Relaxed surfaces of SiNa2P3Cs3 (Cmce)

Miller indices refer to the conventional cell with roughly a = 19.9 Å, b = 6.8 Å, c = 15.8 Å. A slab's termination, or an adsorbate's site, needn't be the most stable one. Unless it was free, the lattice is the bulk crystal's, which may come from another functional.

A (001) slab (12 Cs, 8 Na, 12 P and 4 Si atoms), relaxed in r2SCAN:
36
Lattice="6.7527 0 0 3.3763 9.9266 0 0 0 30.2371" pbc="T T F"
Cs 1.686 0 8.067
Cs 4.92 3.272 8.407
Cs 8.296 6.654 8.407
P 1.367 2.981 9.814
P 4.743 6.946 9.814
P 5.557 0 9.955
Na 3.373 1.517 11.097
Si 6.764 1.667 11.121
Na 3.387 4.848 11.135
Na 6.764 5.079 11.135
Si 3.387 8.26 11.121
Na 6.749 8.41 11.097
P 1.2 0 12.302
P 5.399 2.984 12.427
P 8.776 6.943 12.427
Cs 1.878 3.258 13.86
Cs 5.255 6.669 13.86
Cs 4.907 0 14.034
Cs 1.531 0 16.203
Cs 5.255 3.258 16.377
Cs 8.631 6.669 16.377
P 2.023 2.984 17.81
P 5.399 6.943 17.81
P 4.576 0 17.935
Na 6.749 1.517 19.14
Si 3.387 1.667 19.116
Na 6.764 4.848 19.102
Na 3.387 5.079 19.102
Si 6.764 8.26 19.116
Na 3.373 8.41 19.14
P 2.181 0 20.282
P 4.743 2.981 20.423
P 8.12 6.946 20.423
Cs 1.543 3.272 21.83
Cs 4.92 6.654 21.83
Cs 5.062 0 22.17
